Relaxed surfaces of Co2SiP (C2/m)

Miller indices refer to the conventional cell with roughly a = 11.1 Å, b = 3.6 Å, c = 4.7 Å, beta = 101.1°. A slab's termination, or an adsorbate's site, needn't be the most stable one. Unless it was free, the lattice is the bulk crystal's, which may come from another functional.

A (110) slab (16 Co, 8 P and 8 Si atoms), relaxed in r2SCAN:
32
Lattice="4.7901 0 0 -0.913 5.8827 0 0 0 26.7161" pbc="T T F"
P 2.163 0.696 7.143
Co 2.642 2.68 7.93
Si 0.229 2.902 7.969
Co 1.457 4.857 8.443
Co 3.843 4.8 8.54
Si 3.624 0.948 9.073
Co 1.126 1.028 9.131
P 2.677 3.628 9.858
P 0.271 5.069 10.278
Si 0.267 1.845 11.107
Co 2.694 1.807 11.105
Co 1.488 3.9 11.682
Co 3.882 3.857 11.775
Si 3.602 0.035 12.341
Co 1.179 0.055 12.342
P 2.61 2.635 13.133
P 0.354 4.121 13.583
Si 0.275 0.838 14.375
Co 2.698 0.818 14.375
Co 3.872 2.899 14.941
Co 1.476 2.856 15.034
Co 0.27 4.949 15.611
Si 2.697 4.911 15.609
P 2.693 1.687 16.438
P 0.287 3.128 16.858
Co 1.838 5.728 17.585
Si -0.66 5.808 17.643
Co 3.911 1.956 18.176
Co 1.507 1.899 18.273
Si 2.735 3.854 18.748
Co 0.322 4.076 18.786
P 1.714 0.177 19.573

A (310) slab (20 Co, 10 P and 10 Si atoms), relaxed in r2SCAN with the first 16 atoms held:
40
Lattice="4.7901 0 0 -0.913 7.6276 0 0 0 26.3643" pbc="T T F"
Co 0.569 5.983 10.998
Co 2.964 5.983 10.998
P 1.757 4.269 11.757
Co 1.783 2.075 12.075
Si 4.159 2.087 12.087
Si 1.769 7.561 12.443
Co -0.645 7.574 12.454
P -0.619 5.379 12.773
Co 0.569 3.665 13.531
Co 2.964 3.665 13.531
P 1.757 1.951 14.289
Co 0.87 7.384 14.608
Si 3.246 7.397 14.619
Si 1.769 5.243 14.975
Co 4.145 5.256 14.987
P 4.171 3.061 15.305
Co 1.754 6.533 7.175
Si -0.618 6.625 7.17
Si 2.717 4.575 7.437
Co 0.214 4.411 7.476
P 0.227 2.294 7.7
Co 1.475 0.647 8.444
Co 3.862 0.619 8.48
P 1.741 6.531 9.238
Co 1.786 4.322 9.605
Si 4.162 4.329 9.565
Si 2.674 2.172 9.806
Co 0.273 2.209 9.961
P 0.3 0.04 10.179
Co 0.604 1.402 16.13
Co 3.017 1.363 16.051
P 0.852 7.261 16.682
Si 1.802 3.121 17.25
Co 0.886 5.141 17.251
Co 4.13 3.173 17.387
Si 3.314 5.303 17.402
Co 2.179 7.045 18.228
P 4.189 1.233 18.308
Co -0.31 7.079 18.356
P 0.992 5.795 19.438

A (310) slab (40 Co, 20 P and 20 Si atoms), relaxed in r2SCAN:
80
Lattice="4.7901 0 0 -1.826 15.2552 0 0 0 27.0618" pbc="T T F"
Co 1.737 6.348 7.266
Si -0.605 6.438 7.26
Si 2.726 4.384 7.495
P 0.41 1.96 7.612
Co 0.233 4.143 7.628
P 0.299 10.306 7.991
Co 2.953 8.088 8.535
Co 0.544 8.208 8.486
Co 3.787 0.625 8.604
Co 1.485 0.451 8.73
P 0.961 13.964 8.867
P 1.748 6.527 9.312
Co 0.859 11.842 9.481
Co 1.786 4.345 9.668
Si 4.13 4.357 9.672
Si 2.609 2.154 9.812
Si 1.786 9.698 9.847
Si 3.179 11.868 9.796
Co 0.23 2.302 9.861
Co -0.685 9.81 9.993
P 0.118 0.039 10.245
P -0.618 7.639 10.235
Co -0.378 13.623 10.725
Co 0.567 5.984 11.072
Co 2.966 5.964 11.09
Co 2.005 13.474 11.076
P 0.741 11.861 11.712
P 1.753 4.252 11.796
Si 4.152 2.089 12.01
Co 1.764 2.062 12.055
Co 0.868 9.686 12.102
Si 3.208 9.716 12.128
Co -1.545 15.154 12.412
Si 0.84 15.151 12.381
Co -0.652 7.598 12.481
Si 1.773 7.557 12.483
P -1.46 12.988 12.718
P -0.61 5.419 12.856
Co 0.569 3.665 13.531
Co 2.964 3.665 13.531
Co -0.344 11.293 13.531
Co 2.051 11.293 13.531
P 1.748 1.911 14.206
P 0.772 9.597 14.343
Co 0.857 7.431 14.65
Co -0.036 14.987 14.581
Si 2.329 15.028 14.579
Si 3.262 7.434 14.681
Si 0.894 12.87 14.934
Co -0.626 5.269 15.006
Co 3.234 12.899 14.96
Si 1.776 5.242 15.052
P 4.176 3.079 15.265
P 3.361 10.725 15.35
Co 0.571 1.347 15.99
Co 2.962 1.367 15.972
Co 2.097 9.111 15.986
Co -0.31 8.963 16.337
P 1.02 7.292 16.817
P -0.07 14.947 16.827
Co -0.003 12.776 17.069
Co 0.908 5.028 17.201
Si 3.319 5.177 17.25
Si 2.316 12.888 17.215
Si 0.923 10.718 17.266
Si 1.798 2.973 17.389
Co 4.142 2.985 17.394
Co 3.243 10.744 17.581
P 4.18 0.804 17.75
P 3.141 8.622 18.195
Co -0.347 6.88 18.332
Co 2.141 6.706 18.458
Co 1.149 14.497 18.527
Co -1.232 14.377 18.576
P -0.987 12.28 19.071
Co 0.905 3.187 19.434
P 0.728 5.371 19.45
Si 3.202 2.946 19.567
Si 1.743 0.893 19.802
Co 4.191 0.982 19.796

A (110) slab (12 Co, 6 P and 6 Si atoms), relaxed in r2SCAN:
24
Lattice="4.7901 0 0 -0.913 5.8827 0 0 0 23.4323" pbc="T T F"
P 2.157 0.689 7.157
Co 2.651 2.668 7.929
Si 0.228 2.89 7.97
Co 1.451 4.837 8.429
Co 3.833 4.804 8.529
Si 3.63 0.944 9.09
Co 1.139 1.02 9.155
P 2.657 3.624 9.851
P 0.287 5.05 10.261
Co 2.703 1.815 11.121
Si 0.271 1.856 11.122
Co 1.482 3.879 11.716
Co 3.877 3.879 11.716
Si 3.606 0.019 12.31
Co 1.174 0.061 12.311
P 2.677 2.708 13.171
P 0.307 4.134 13.581
Si 0.247 0.932 14.342
Co 2.738 0.855 14.277
Co 3.921 2.954 14.903
Co 1.513 2.921 15.003
Si 2.736 4.867 15.462
Co 0.313 5.09 15.504
P 1.721 1.186 16.275

A (110) slab with H2O added as an adsorbate (24 Co, 2 H, 1 O, 12 P and 12 Si atoms), relaxed in r2SCAN with the first 26 atoms held:
51
Lattice="3.877 5.8827 0 -5.7031 5.8827 0 0 0 23.4323" pbc="T T F"
P -3.547 6.572 5.907
P 1.244 6.572 5.907
Co -2.139 2.668 6.679
Si 0.228 2.89 6.72
Co -3.052 8.551 6.679
Si -0.685 8.773 6.72
Co -3.339 4.837 7.179
Co 1.451 4.837 7.179
Co -0.957 4.804 7.279
Co -1.87 10.687 7.279
Si -2.073 6.826 7.84
Si 2.717 6.826 7.84
Co -4.564 6.903 7.905
Co 0.226 6.903 7.905
P -2.133 3.624 8.601
P -3.046 9.506 8.601
P -4.503 5.05 9.011
P 0.287 5.05 9.011
Si 0.271 1.856 9.872
Co -3 7.697 9.871
Si -0.642 7.739 9.872
Co 1.79 7.697 9.871
Co -3.308 3.879 10.466
Co -0.913 3.879 10.466
Co 1.482 3.879 10.466
Co -1.826 9.762 10.466
Si -2.1 5.898 11.048
Co -4.536 5.942 11.068
Co 0.27 5.945 11.065
Si 2.692 5.915 11.081
P -2.112 2.662 11.915
P -3.016 8.627 11.936
P 0.303 4.131 12.325
P -0.619 9.995 12.317
Co -2.958 6.771 12.989
Si 0.25 0.923 13.116
Co 1.838 6.71 13.092
Si -0.677 6.826 13.068
Co -0.87 2.947 13.642
Co 0.596 8.792 13.729
Co -1.784 8.853 13.696
Co 1.508 2.951 13.767
Si -2.059 4.857 14.194
Co -4.386 5.088 14.205
Co 0.246 5.093 14.235
Si 2.746 4.868 14.321
P -3.927 7.079 15.006
P 0.7 7.087 15.037
O 2.848 5.284 16.232
H 3.73 5.679 16.381
H 2.156 5.959 16.436

A (110) slab with H2O added as an adsorbate (24 Co, 2 H, 1 O, 12 P and 12 Si atoms), relaxed in r2SCAN with the first 26 atoms held:
51
Lattice="3.877 5.8827 0 -5.7031 5.8827 0 0 0 23.4323" pbc="T T F"
P -3.547 6.572 5.907
P 1.244 6.572 5.907
Co -2.139 2.668 6.679
Si 0.228 2.89 6.72
Co -3.052 8.551 6.679
Si -0.685 8.773 6.72
Co -3.339 4.837 7.179
Co 1.451 4.837 7.179
Co -0.957 4.804 7.279
Co -1.87 10.687 7.279
Si -2.073 6.826 7.84
Si 2.717 6.826 7.84
Co -4.564 6.903 7.905
Co 0.226 6.903 7.905
P -2.133 3.624 8.601
P -3.046 9.506 8.601
P -4.503 5.05 9.011
P 0.287 5.05 9.011
Si 0.271 1.856 9.872
Co -3 7.697 9.871
Si -0.642 7.739 9.872
Co 1.79 7.697 9.871
Co -3.308 3.879 10.466
Co -0.913 3.879 10.466
Co 1.482 3.879 10.466
Co -1.826 9.762 10.466
Co -4.527 5.943 11.06
Si -2.086 5.899 11.067
Co 0.266 5.945 11.053
Si 2.694 5.901 11.056
P -2.13 2.669 11.9
P -3.006 8.581 11.911
P -0.625 10.013 12.322
P 0.327 4.211 12.383
Co -2.946 6.729 13.028
Co 1.806 6.702 13.047
Si 0.256 0.938 13.087
Si -0.643 6.789 13.158
Co -0.881 2.954 13.596
Co 1.514 2.903 13.712
Co -1.782 8.832 13.666
Co 0.591 8.788 13.729
Si -2.081 4.854 14.158
Si 2.762 4.86 14.183
Co -4.468 5.084 14.242
Co 0.329 5.059 14.396
P -3.971 7.061 15.025
P 0.88 7.114 15.063
H 0.742 3.432 16.317
O 0.379 4.319 16.472
H -0.534 4.17 16.746

A (110) slab with NH3 added as an adsorbate (24 Co, 3 H, 1 N, 12 P and 12 Si atoms), relaxed in r2SCAN with the first 26 atoms held:
52
Lattice="3.877 5.8827 0 -5.7031 5.8827 0 0 0 23.4323" pbc="T T F"
P -3.547 6.572 5.907
P 1.244 6.572 5.907
Co -2.139 2.668 6.679
Si 0.228 2.89 6.72
Co -3.052 8.551 6.679
Si -0.685 8.773 6.72
Co -3.339 4.837 7.179
Co 1.451 4.837 7.179
Co -0.957 4.804 7.279
Co -1.87 10.687 7.279
Si -2.073 6.826 7.84
Si 2.717 6.826 7.84
Co -4.564 6.903 7.905
Co 0.226 6.903 7.905
P -2.133 3.624 8.601
P -3.046 9.506 8.601
P -4.503 5.05 9.011
P 0.287 5.05 9.011
Si 0.271 1.856 9.872
Co -3 7.697 9.871
Si -0.642 7.739 9.872
Co 1.79 7.697 9.871
Co -3.308 3.879 10.466
Co -0.913 3.879 10.466
Co 1.482 3.879 10.466
Co -1.826 9.762 10.466
Si -2.1 5.894 11.042
Co -4.539 5.941 11.068
Co 0.274 5.947 11.068
Si 2.694 5.92 11.089
P -2.115 2.652 11.917
P -3.019 8.631 11.933
P 0.302 4.128 12.322
P -0.617 9.995 12.317
Co -2.962 6.774 12.975
Si 0.256 0.925 13.129
Co 1.846 6.706 13.116
Si -0.682 6.826 13.056
Co -0.87 2.949 13.64
Co -1.782 8.847 13.69
Co 0.597 8.79 13.734
Co 1.506 2.953 13.767
Si -2.059 4.859 14.196
Co -4.375 5.086 14.203
Co 0.233 5.096 14.228
Si 2.751 4.866 14.328
P -3.89 7.081 15.004
P 0.676 7.079 15.039
N 2.829 5.125 16.295
H 3.081 6.088 16.514
H 1.933 4.913 16.73
H -2.151 10.393 16.661
